Relaxed crystal structures

GeSi2P4 (P-3m1), relaxed in r2SCAN+rVV10:
{"group": "P-3m1", "cell": {"a": 3.601, "c": 12.181}, "sites": [["Ge", "1a", 0, 0, 0], ["Si", "2d", "1/3", "2/3", 0.2876], ["P", "2d", "1/3", "2/3", 0.1053], ["P", "2d", "1/3", "2/3", 0.6333]]}

GeSi2P4 (P-42m), relaxed in r2SCAN+rVV10:
{"group": "P-42m", "cell": {"a": 5.08, "c": 5.172}, "sites": [["Ge", "1a", 0, 0, 0], ["Si", "2f", 0.5, 0, 0.5], ["P", "4n", 0.2796, 0.2796, 0.2331]]}

GeSi2P4 (C2/m), relaxed in r2SCAN+rVV10:
{"group": "C2/m", "cell": {"a": 14.807, "b": 3.509, "c": 12.473, "beta": 113.25}, "sites": [["Ge", "4i", 0.3562, 0, 0.1424], ["Si", "4i", 0.1849, 0, 0.1026], ["Si", "4i", 0.8191, 0, 0.3496], ["P", "4i", 0.9277, 0, 0.0829], ["P", "4i", 0.416, 0, 0.3471], ["P", "4i", 0.6635, 0, 0.2048], ["P", "4i", 0.8052, 0, 0.525]]}

GeSi2P4 (P-1), relaxed in r2SCAN+rVV10:
{"group": "P-1", "cell": {"a": 5.72, "b": 5.7, "c": 36.358, "alpha": 88.4, "beta": 87.64, "gamma": 90.46}, "sites": [["Si", "1a", 0, 0, 0], ["Si", "1e", 0.5, 0.5, 0], ["P", "2i", 0.6039, 0.8885, 0.0172], ["P", "2i", 0.8863, 0.388, 0.0171], ["Si", "2i", 0.4794, -0.0143, 0.0787], ["Si", "2i", 0.9793, 0.4857, 0.0787], ["P", "2i", 0.3747, 0.3798, 0.0616], ["P", "2i", 0.0922, 0.8804, 0.0616], ["P", "2i", 0.5839, 0.5916, 0.0959], ["P", "2i", 0.8665, 0.091, 0.0959], ["Si", "2i", 0.9586, -0.0284, 0.1575], ["Si", "2i", 0.4587, 0.4715, 0.1575], ["P", "2i", 0.0724, 0.5836, 0.1404], ["P", "2i", 0.3547, 0.083, 0.1403], ["P", "2i", 0.5627, 0.86, 0.1747], ["P", "2i", 0.8447, 0.3593, 0.1746], ["Si", "2i", 0.4385, -0.0433, 0.2362], ["Si", "2i", 0.9376, 0.4574, 0.236], ["P", "2i", 0.3334, 0.3513, 0.2192], ["P", "2i", 0.0505, 0.8523, 0.2191], ["P", "2i", 0.5422, 0.5634, 0.2536], ["P", "2i", 0.8253, 0.0618, 0.2538], ["Si", "2i", 0.9203, -0.0581, 0.3169], ["Si", "2i", 0.4137, 0.4425, 0.3162], ["P", "2i", 0.0336, 0.5583, 0.2972], ["P", "2i", 0.3118, 0.0563, 0.2975], ["P", "2i", 0.5189, 0.8343, 0.3321], ["P", "2i", 0.8057, 0.3315, 0.3304], ["P", "2i", 0.3437, 0.3575, 0.3793], ["P", "2i", 0.9634, 0.8592, 0.3811], ["Si", "2i", 0.3391, -0.0386, 0.3856], ["Ge", "2i", 0.9535, 0.4492, 0.3863], ["Ge", "2i", 0.4762, 0.955, 0.4471], ["Ge", "2i", 0.7895, 0.2808, 0.444], ["Ge", "2i", 0.1197, 0.1372, 0.4796], ["Ge", "2i", 0.6478, 0.6095, 0.4805]]}

GeSi2P4 (I-42m), relaxed in r2SCAN+rVV10:
{"group": "I-42m", "cell": {"a": 5.1, "c": 10.396}, "sites": [["Ge", "2a", 0, 0, 0], ["Si", "4d", 0, 0.5, 0.25], ["P", "8i", 0.2747, 0.2747, 0.1179]]}

GeSi2P4 (C2/m), relaxed in r2SCAN+rVV10:
{"group": "C2/m", "cell": {"a": 17.95, "b": 3.504, "c": 13.163, "beta": 132.2}, "sites": [["Ge", "4i", 0.3441, 0, 0.9817], ["Si", "4i", 0.1639, 0, 0.8129], ["Si", "4i", 0.7638, 0, 0.7049], ["P", "4i", 0.9334, 0, 0.136], ["P", "4i", 0.3689, 0, 0.8276], ["P", "4i", 0.6225, 0, 0.6752], ["P", "4i", 0.7015, 0, 0.4847]]}

GeSi2P4 (C2), relaxed in r2SCAN+rVV10:
{"group": "C2", "cell": {"a": 11.428, "b": 5.154, "c": 10.302, "beta": 116.75}, "sites": [["Ge", "4c", 0.2498, 0, 0.1267], ["Si", "4c", 0.0007, 0.0024, 0.2524], ["Si", "4c", 0.2497, 0.5041, 0.3769], ["P", "4c", 0.1073, 0.2702, 0.9384], ["P", "4c", 0.1112, 0.7265, 0.1769], ["P", "4c", 0.1129, 0.7437, 0.6682], ["P", "4c", 0.1164, 0.2687, 0.4411]]}
